Relaxed structures from a DFT study of these cases:
- Mo(CO)6 adsorbed on a full inhibitor layer of butanoic acid (bound by nPrCOOH + NH2* → C4H7O2* + NH3; 4.3 per nm²) on amorphous Si3N4 with 4.3 NH2 and 4.3 NH per nm²
- the reaction [C4H7O2]* + Mo(CO)6 → [C4H7O2]Mo(CO)5* + CO at a full inhibitor layer of butanoic acid (bound by nPrCOOH + NH2* → C4H7O2* + NH3; 4.3 per nm²) on amorphous Si3N4 with 4.3 NH2 and 4.3 NH per nm²
- the reaction Mo(CO)6 → MoC6O6(NH2)* (in which the surface's Si-N bond parts, with what it took from the surface in brackets) at a full inhibitor layer of butanoic acid (bound by nPrCOOH + NH2* → C4H7O2* + NH3; 4.3 per nm²) on amorphous Si3N4 with 4.3 NH2 and 4.3 NH per nm²
- the reaction Mo(CO)6 → Mo(CO)5* + CO at a full inhibitor layer of butanoic acid (bound by nPrCOOH + NH2* → C4H7O2* + NH3; 4.3 per nm²) on amorphous Si3N4 with 4.3 NH2 and 4.3 NH per nm²
- Mo(CO)6 adsorbed on a full inhibitor layer of butanoic acid (bound by nPrCOOH + NH2* → C4H7O2* + NH3; 4.3 per nm²), less one molecule per cell, on amorphous Si3N4 with 4.3 NH2 and 4.3 NH per nm²
- the reaction [C4H7O2]* + Mo(CO)6 → [C4H7O2]Mo(CO)5* + CO at a full inhibitor layer of butanoic acid (bound by nPrCOOH + NH2* → C4H7O2* + NH3; 4.3 per nm²), less one molecule per cell, on amorphous Si3N4 with 4.3 NH2 and 4.3 NH per nm²
- the reaction Mo(CO)6 → Mo(CO)5* + CO at a full inhibitor layer of butanoic acid (bound by nPrCOOH + NH2* → C4H7O2* + NH3; 4.3 per nm²), less one molecule per cell, on amorphous Si3N4 with 4.3 NH2 and 4.3 NH per nm²
- the reaction Mo(CO)6 → MoC6O6(NH2)* (in which the surface's Si-N bond parts, with what it took from the surface in brackets) at a full inhibitor layer of butanoic acid (bound by nPrCOOH + NH2* → C4H7O2* + NH3; 4.3 per nm²), less one molecule per cell, on amorphous Si3N4 with 4.3 NH2 and 4.3 NH per nm²

They can include metastable forms and reference structures, such as a clean host or a free molecule. Learned potentials proposed many of the starting structures, and made any amorphous part.

A slab (C22H48MoN42O14Si31), relaxed in r2SCAN+rVV10 with the first 39 atoms held:
158
Lattice="10.7284 0 0 0.5929 10.8538 0 0 0 30" pbc="T T F"
H 2.188 4.547 6
H 5.754 2.33 6.18
H 10.494 4.261 6.169
H 3.997 7.335 6.398
H 6.981 8.052 6.417
H 3.483 2.948 6.589
H 6.258 10.457 6.727
H 5.228 4.859 6.786
Si 1.007 4.577 6.898
H 1.956 8.568 7.009
H 10.335 1.802 7.178
N 3.734 6.919 7.282
Si 5.192 1.868 7.478
N 3.711 2.662 7.536
N 8.811 6.255 7.483
H 2.967 10.382 7.474
N 5.474 0.144 7.553
H 8.732 0.884 7.606
H 11.187 8.916 7.608
N 0.959 6.191 7.706
Si 7.428 7.49 7.714
N 8.138 0.096 7.828
Si 4.791 5.75 7.882
Si 2.231 7.385 7.867
N 10.335 8.554 8.019
N 1.193 3.546 8.275
Si 10.277 6.88 8.401
N 3.258 10.443 8.433
Si 10.619 2.415 8.501
N 6.178 6.616 8.522
Si 6.697 0.455 8.707
N 6.376 2.136 8.839
Si 2.889 3.427 8.774
Si 9.291 9.658 8.783
Si 8.696 4.95 8.914
N 7.897 8.588 8.904
N 9.094 3.269 8.985
N 3.942 4.813 9.137
N 2.371 7.853 9.543
Si 2.235 0.795 9.619
N 0.521 1.127 9.605
Si 3.465 9.265 9.634
Si 7.494 3.031 9.841
N 9.814 5.97 9.792
N 7.269 4.74 9.881
N 3.078 2.257 9.983
N 4.968 8.68 10.011
Si 6.624 8.923 10.007
Si 6.385 6.181 10.197
N 7.129 10.528 10.314
N 9.71 10.453 10.347
Si 3.908 5.102 10.825
N 3.334 10.541 10.828
Si 10.534 0.255 11.015
Si 1.969 7.104 11.125
N 6.949 7.583 11.059
N 4.972 6.303 11.204
N 2.286 5.379 11.266
N 7.784 2.468 11.465
Si 10.05 5.761 11.459
Si 8.42 10.297 11.485
Si 3.689 2.476 11.586
N 4.67 3.823 11.621
Si 4.748 7.956 11.628
N 10.549 4.137 11.836
N 0.389 7.085 11.809
N 0.85 9.703 12.035
N 4.787 1.27 12.076
N 3.051 8.036 12.123
Si 4.406 10.746 12.23
N 10.521 1.416 12.315
Si 9.434 2.808 12.317
Si 1.469 4.274 12.34
N 8.839 8.794 12.264
Si 6.472 1.697 12.487
N 2.257 2.752 12.537
N 8.71 6.01 12.472
Si 7.84 7.443 12.467
Si 10.476 8.499 12.532
H 4.872 4.131 12.572
N 5.268 9.31 12.607
N 7.414 0.342 12.866
Si 2.277 9.4 12.921
H 8.524 5.266 13.145
Si 1.342 1.465 13.222
N 2.418 0.084 13.295
H 5.694 9.272 13.527
H 7.841 10.64 13.7
O 6.866 7.305 13.794
O 6.258 2.62 13.874
N 8.98 3.349 13.876
O 1.407 4.947 13.894
O 3.633 5.239 14.065
O 10.443 8.382 14.232
H 8.26 2.853 14.378
H 9.778 3.485 14.487
C 2.532 5.292 14.565
N 1.826 8.94 14.583
O 0.83 1.846 14.769
O 5.424 0.802 14.921
C 5.787 1.949 14.979
C 7.137 7.736 15.063
C 0.621 8.755 15.124
H 8.977 5.604 15.22
O 7.301 8.906 15.29
H 2.519 9.248 15.253
H 4.312 7.549 15.479
O 2.842 2.479 15.565
H 6.581 5.792 15.729
O 8.648 0.939 15.815
C 1.666 2.297 15.751
H 1.569 6.589 15.911
H 5.064 3.576 16.047
C 2.24 5.726 15.968
C 7.235 6.608 16.042
C 8.698 6.136 16.132
C 5.821 2.8 16.203
H 6.785 3.319 16.226
H 9.346 7.014 16.183
C 9.32 0.141 16.293
H 1.64 4.938 16.424
C 4.04 7.424 16.531
H 4.24 5.279 16.591
H 0.205 3.36 16.819
C 3.481 6.036 16.795
H 3.293 8.173 16.79
C 0.935 2.569 17.032
H 6.925 6.97 17.019
H 4.916 7.635 17.143
H 0.32 1.695 17.266
H 8.437 4.296 17.277
Mo 10.895 9.477 17.252
C 2.043 10.251 17.314
H 4.596 1.527 17.395
C 8.936 5.266 17.354
C 5.561 2.027 17.483
H 10.003 5.085 17.491
O 3.088 10.695 17.504
H 6.309 1.235 17.583
C 9.018 8.851 17.764
H 2.509 3.743 17.909
H 3.226 5.948 17.853
C 1.835 2.935 18.202
C 0.799 7.8 18.218
H 8.574 5.753 18.263
O 8.03 8.61 18.295
H 2.48 2.084 18.428
H 4.828 3.72 18.626
C 5.586 2.937 18.703
H 6.556 3.429 18.815
O 1.062 6.852 18.811
C 10.723 10.431 18.998
H 0.434 4.222 19.254
C 1.039 3.333 19.438
H 5.394 2.376 19.619
H 0.371 2.53 19.754
O 10.066 0.157 19.991
H 1.705 3.559 20.271

A slab (C16H48N42O8Si31), relaxed in r2SCAN+rVV10 with the first 39 atoms held:
145
Lattice="10.7284 0 0 0.5929 10.8538 0 0 0 27.5" pbc="T T F"
H 2.188 4.547 6
H 5.754 2.33 6.18
H 10.494 4.261 6.169
H 3.997 7.335 6.398
H 6.981 8.052 6.417
H 3.483 2.948 6.589
H 6.258 10.457 6.727
H 5.228 4.859 6.786
Si 1.007 4.577 6.898
H 1.956 8.568 7.009
H 10.335 1.802 7.178
N 3.734 6.919 7.282
Si 5.192 1.868 7.478
N 3.711 2.662 7.536
N 8.811 6.255 7.483
H 2.967 10.382 7.474
N 5.474 0.144 7.553
H 8.732 0.884 7.605
H 11.187 8.916 7.608
N 0.959 6.191 7.706
Si 7.428 7.49 7.714
N 8.138 0.096 7.828
Si 4.791 5.75 7.882
Si 2.231 7.385 7.867
N 10.335 8.554 8.019
N 1.193 3.546 8.275
Si 10.277 6.88 8.401
N 3.258 10.443 8.433
Si 10.619 2.415 8.501
N 6.178 6.616 8.522
Si 6.697 0.455 8.707
N 6.376 2.136 8.839
Si 2.889 3.427 8.774
Si 9.291 9.658 8.783
Si 8.696 4.95 8.914
N 7.897 8.588 8.904
N 9.094 3.269 8.985
N 3.942 4.813 9.137
N 2.371 7.853 9.543
Si 2.258 0.794 9.615
N 0.537 1.138 9.562
Si 3.481 9.261 9.639
Si 7.493 3.032 9.837
N 9.806 5.956 9.783
N 7.274 4.742 9.89
N 3.081 2.261 9.989
N 4.977 8.641 10.031
Si 6.635 8.921 10.035
Si 6.415 6.198 10.213
N 7.104 10.532 10.342
N 9.641 10.516 10.32
Si 3.931 5.089 10.828
N 3.406 10.56 10.815
Si 10.516 0.272 10.899
Si 1.967 7.073 11.103
N 7.03 7.588 11.086
N 5.006 6.289 11.236
N 2.3 5.343 11.268
Si 10.044 5.752 11.446
N 7.769 2.459 11.459
Si 8.422 10.332 11.521
Si 3.667 2.451 11.605
N 4.665 3.788 11.616
Si 4.709 7.94 11.647
N 0.952 9.694 11.63
N 11.108 7.066 11.737
N 10.529 4.114 11.82
N 3.032 7.999 12.146
N 4.74 1.256 12.183
N 10.474 1.373 12.264
Si 9.413 2.781 12.298
Si 1.451 4.233 12.318
Si 4.37 10.705 12.265
Si 10.634 8.571 12.433
N 8.95 8.847 12.375
Si 6.439 1.723 12.492
N 2.219 2.698 12.548
N 8.736 6.018 12.505
Si 7.93 7.489 12.5
H 4.914 4.096 12.553
N 5.266 9.281 12.621
Si 2.133 9.364 12.85
N 7.374 0.374 12.905
Si 1.269 1.397 13.184
H 8.525 5.274 13.169
N 2.927 10.842 13.321
H 5.666 9.233 13.55
H 7.771 10.656 13.724
O 6.265 2.794 13.776
N 9.014 3.298 13.893
O 1.365 4.944 13.866
O 7.044 7.404 13.918
N 0.862 8.78 13.884
O 3.592 5.171 14.044
H 8.39 2.717 14.433
H 9.844 3.491 14.442
C 2.48 5.331 14.5
H 0.978 8.045 14.566
O 0.765 1.732 14.73
C 5.768 2.384 14.976
C 7.224 8.063 15.084
O 5.437 1.246 15.189
O 7.217 9.268 15.153
H 9.114 6.167 15.255
H 3.256 7.813 15.297
H 4.985 4.228 15.57
C 1.601 1.812 15.804
C 2.228 5.997 15.824
O 2.441 2.669 15.9
H 6.69 4.039 15.886
H 1.203 6.375 15.855
C 5.728 3.517 15.956
H 4.248 6.644 16.126
C 3.251 7.09 16.12
H 6.769 6.29 16.16
C 8.904 6.631 16.224
C 7.452 7.138 16.242
H 9.574 7.492 16.317
H 2.02 10.646 16.266
H 2.285 5.205 16.582
C 1.308 0.737 16.809
H 0.239 0.794 17.044
H 8.54 4.744 17.226
H 7.25 7.677 17.168
H 10.21 5.3 17.333
C 9.169 5.63 17.339
H 4.476 2.523 17.358
C 5.404 3.095 17.377
C 2.974 7.799 17.436
H 1.987 8.271 17.431
H 3.713 8.58 17.625
H 6.183 2.42 17.746
H 3.223 0.753 17.76
H 4.455 4.953 17.957
C 2.172 0.786 18.059
C 5.257 4.294 18.302
H 6.174 4.889 18.343
H 8.96 6.063 18.32
H 3 7.1 18.276
H 2.134 2.928 18.392
H 2.577 10.731 18.638
C 1.91 2.008 18.932
H 0.864 2.045 19.248
H 5.017 3.986 19.321
H 2.527 1.987 19.832

A slab (C22H48MoN42O14Si31), relaxed in r2SCAN+rVV10 with the first 39 atoms held:
158
Lattice="10.7284 0 0 0.5929 10.8538 0 0 0 30" pbc="T T F"
H 2.188 4.547 6
H 5.754 2.33 6.18
H 10.494 4.261 6.169
H 3.997 7.335 6.398
H 6.981 8.052 6.417
H 3.483 2.948 6.589
H 6.258 10.457 6.727
H 5.228 4.859 6.786
Si 1.007 4.577 6.898
H 1.956 8.568 7.009
H 10.335 1.802 7.178
N 3.734 6.919 7.282
Si 5.192 1.868 7.478
N 3.711 2.662 7.536
N 8.811 6.255 7.483
H 2.967 10.382 7.474
N 5.474 0.144 7.553
H 8.732 0.884 7.606
H 11.187 8.916 7.608
N 0.959 6.191 7.706
Si 7.428 7.49 7.714
N 8.138 0.096 7.828
Si 4.791 5.75 7.882
Si 2.231 7.385 7.867
N 10.335 8.554 8.019
N 1.193 3.546 8.275
Si 10.277 6.88 8.401
N 3.258 10.443 8.433
Si 10.619 2.415 8.501
N 6.178 6.616 8.522
Si 6.697 0.455 8.707
N 6.376 2.136 8.839
Si 2.889 3.427 8.774
Si 9.291 9.658 8.783
Si 8.696 4.95 8.914
N 7.897 8.588 8.904
N 9.094 3.269 8.985
N 3.942 4.813 9.137
N 2.371 7.853 9.543
Si 2.267 0.798 9.613
N 0.543 1.138 9.554
Si 3.486 9.259 9.633
Si 7.493 3.034 9.832
N 9.802 5.957 9.783
N 7.272 4.742 9.886
N 3.082 2.267 10.003
N 4.98 8.631 10.02
Si 6.637 8.92 10.039
Si 6.416 6.197 10.213
N 7.098 10.534 10.345
N 9.636 10.527 10.316
Si 3.924 5.091 10.828
N 3.431 10.564 10.802
Si 10.524 0.264 10.884
Si 1.96 7.076 11.101
N 7.036 7.586 11.09
N 5.007 6.287 11.235
N 2.293 5.344 11.269
Si 10.039 5.753 11.446
N 7.77 2.472 11.457
Si 8.419 10.352 11.519
Si 3.651 2.457 11.633
N 4.644 3.798 11.643
Si 4.702 7.937 11.639
N 0.965 9.68 11.588
N 11.098 7.071 11.73
N 10.522 4.118 11.82
N 3.032 8 12.139
N 4.745 1.271 12.228
N 10.48 1.358 12.25
Si 9.431 2.771 12.289
Si 1.444 4.242 12.333
Si 4.381 10.705 12.251
Si 10.629 8.585 12.415
N 8.942 8.867 12.373
Si 6.451 1.756 12.505
N 8.727 6.019 12.505
Si 7.933 7.499 12.507
N 2.202 2.699 12.576
H 4.859 4.119 12.585
N 5.274 9.279 12.601
Si 2.133 9.366 12.832
N 7.393 0.411 12.908
Si 1.257 1.381 13.199
H 8.541 5.319 13.215
N 2.934 10.838 13.295
H 5.725 9.236 13.507
H 7.818 10.695 13.733
O 6.209 2.857 13.775
N 0.846 8.827 13.85
N 9.057 3.196 13.916
O 1.335 4.975 13.855
O 7.104 7.403 13.968
O 3.554 5.227 14.102
H 9.855 3.621 14.376
H 8.77 2.41 14.49
C 2.428 5.388 14.521
H 0.897 8.217 14.649
O 0.731 1.605 14.758
O 7.108 9.385 15.003
C 6.475 2.807 15.064
C 7.218 8.178 15.062
H 5.948 4.869 15.157
H 2.883 8.026 15.305
O 4.387 0.595 15.642
O 6.914 1.782 15.586
H 8.739 5.769 15.7
C 4.628 10.38 15.724
C 1.54 1.883 15.821
O 2.27 2.838 15.821
C 6.204 4.055 15.836
C 2.11 6.073 15.819
H 1.051 6.339 15.841
H 9.574 7.309 15.772
H 4.05 6.966 16.021
C 3.006 7.279 16.094
C 8.835 6.688 16.287
C 7.49 7.433 16.325
O 10.063 9.617 16.29
H 4.143 3.75 16.353
H 7.14 4.297 16.354
H 6.679 6.722 16.503
H 2.22 10.765 16.506
H 2.251 5.319 16.603
C 9.462 10.547 16.59
C 1.399 0.894 16.937
O 10.073 3.474 16.904
C 5.094 3.831 16.874
C 9.312 2.64 17.121
H 7.484 8.159 17.137
H 0.339 0.834 17.197
H 5.258 2.866 17.36
C 2.71 7.902 17.449
H 4.799 5.894 17.487
H 1.684 8.279 17.492
Mo 7.917 1.226 17.557
H 10.275 5.878 17.697
C 9.314 6.39 17.7
H 3.384 8.735 17.655
H 3.282 1.36 17.858
C 5.041 4.927 17.926
C 6.989 10.804 18.064
C 2.246 1.201 18.165
H 8.601 5.754 18.233
H 1.77 3.311 18.339
H 2.826 7.171 18.252
H 9.423 7.316 18.27
O 6.146 10.114 18.421
H 5.992 5.031 18.451
H 4.277 4.705 18.673
H 2.24 0.317 18.809
C 1.758 2.41 18.954
C 7.168 2.489 18.963
C 8.978 0.575 19.064
H 0.739 2.259 19.316
H 2.393 2.584 19.824
O 9.633 0.175 19.927
O 6.851 3.089 19.889

A slab (C21H48MoN42O13Si31), relaxed in r2SCAN+rVV10 with the first 39 atoms held:
156
Lattice="10.7284 0 0 0.5929 10.8538 0 0 0 30" pbc="T T F"
H 2.188 4.547 6
H 5.754 2.33 6.18
H 10.494 4.261 6.169
H 3.997 7.335 6.398
H 6.981 8.052 6.417
H 3.483 2.948 6.589
H 6.258 10.457 6.727
H 5.228 4.859 6.786
Si 1.007 4.577 6.898
H 1.956 8.568 7.009
H 10.335 1.802 7.178
N 3.734 6.919 7.282
Si 5.192 1.868 7.478
N 3.711 2.662 7.536
N 8.811 6.255 7.483
H 2.967 10.382 7.474
N 5.474 0.144 7.553
H 8.732 0.884 7.606
H 11.187 8.916 7.608
N 0.959 6.191 7.706
Si 7.428 7.49 7.714
N 8.138 0.096 7.828
Si 4.791 5.75 7.882
Si 2.231 7.385 7.867
N 10.335 8.554 8.019
N 1.193 3.546 8.275
Si 10.277 6.88 8.401
N 3.258 10.443 8.433
Si 10.619 2.415 8.501
N 6.178 6.616 8.522
Si 6.697 0.455 8.707
N 6.376 2.136 8.839
Si 2.889 3.427 8.774
Si 9.291 9.658 8.783
Si 8.696 4.95 8.914
N 7.897 8.588 8.904
N 9.094 3.269 8.985
N 3.942 4.813 9.137
N 2.371 7.853 9.543
Si 2.265 0.796 9.613
N 0.541 1.137 9.554
Si 3.486 9.259 9.633
Si 7.494 3.034 9.832
N 9.804 5.954 9.784
N 7.272 4.742 9.887
N 3.085 2.263 9.996
N 4.98 8.632 10.021
Si 6.637 8.92 10.04
Si 6.418 6.198 10.214
N 7.098 10.534 10.348
N 9.634 10.523 10.32
Si 3.925 5.093 10.827
N 3.427 10.563 10.805
Si 10.522 0.263 10.885
Si 1.957 7.076 11.101
N 7.043 7.585 11.087
N 5.008 6.288 11.236
N 2.291 5.344 11.265
Si 10.034 5.753 11.449
N 7.771 2.468 11.457
Si 8.416 10.352 11.526
Si 3.654 2.456 11.623
N 4.65 3.795 11.629
Si 4.7 7.939 11.64
N 0.964 9.68 11.592
N 11.095 7.071 11.735
N 10.517 4.12 11.836
N 3.03 7.997 12.139
N 4.744 1.272 12.226
N 10.478 1.356 12.25
Si 9.427 2.768 12.297
Si 1.446 4.239 12.329
Si 4.381 10.704 12.255
Si 10.63 8.585 12.424
N 8.941 8.87 12.388
Si 6.444 1.76 12.499
N 8.72 6.018 12.505
Si 7.929 7.5 12.511
N 2.202 2.696 12.557
H 4.865 4.113 12.571
N 5.272 9.278 12.6
Si 2.137 9.369 12.831
N 7.383 0.413 12.916
Si 1.262 1.381 13.189
H 8.544 5.324 13.222
N 2.941 10.838 13.304
H 5.69 9.242 13.527
H 7.788 10.703 13.739
O 6.209 2.884 13.754
N 9.045 3.173 13.929
O 1.366 4.974 13.856
N 0.857 8.827 13.853
O 3.595 5.175 14.047
O 7.093 7.416 13.962
H 9.851 3.571 14.402
H 8.748 2.377 14.486
C 2.482 5.377 14.484
O 0.754 1.64 14.745
H 0.913 8.225 14.657
O 6.848 9.355 15.048
C 6.414 2.8 15.051
H 6.047 4.896 15.145
H 3.113 7.977 15.136
C 7.157 8.182 15.068
H 9.608 7.231 15.534
O 6.74 1.734 15.577
H 8.702 5.733 15.572
C 1.646 1.824 15.766
O 2.402 2.759 15.774
C 6.239 4.067 15.826
C 2.222 6.118 15.763
H 1.182 6.451 15.789
H 4.216 6.881 15.91
C 3.198 7.273 15.971
C 8.896 6.653 16.13
O 10.013 9.586 16.195
H 7.199 4.236 16.33
C 7.6 7.455 16.295
H 2.364 10.669 16.278
H 4.168 3.961 16.374
C 9.388 10.497 16.509
H 2.327 5.388 16.575
H 6.791 6.781 16.595
C 1.569 0.754 16.809
C 5.13 3.938 16.88
O 10.101 3.265 17.016
H 0.528 0.673 17.139
H 7.707 8.194 17.088
C 9.261 2.493 17.159
H 5.199 2.95 17.344
C 2.962 7.992 17.289
H 1.959 8.427 17.326
H 10.405 5.757 17.413
H 3.684 8.796 17.435
Mo 7.802 1.121 17.506
C 9.492 6.344 17.496
H 3.524 1.129 17.585
H 5.025 6.005 17.554
C 6.869 10.661 17.924
C 2.517 0.967 17.978
C 5.204 5.008 17.958
H 9.726 7.269 18.029
H 8.79 5.775 18.111
H 3.052 7.305 18.134
O 6.037 9.937 18.228
H 2.079 3.066 18.316
H 6.178 5.019 18.451
H 2.554 0.047 18.566
H 4.452 4.828 18.728
C 2.114 2.13 18.877
C 7.021 2.329 18.948
C 8.851 0.432 19.002
H 1.128 1.96 19.315
H 2.824 2.253 19.697
O 9.503 0.017 19.86
O 6.682 2.888 19.891
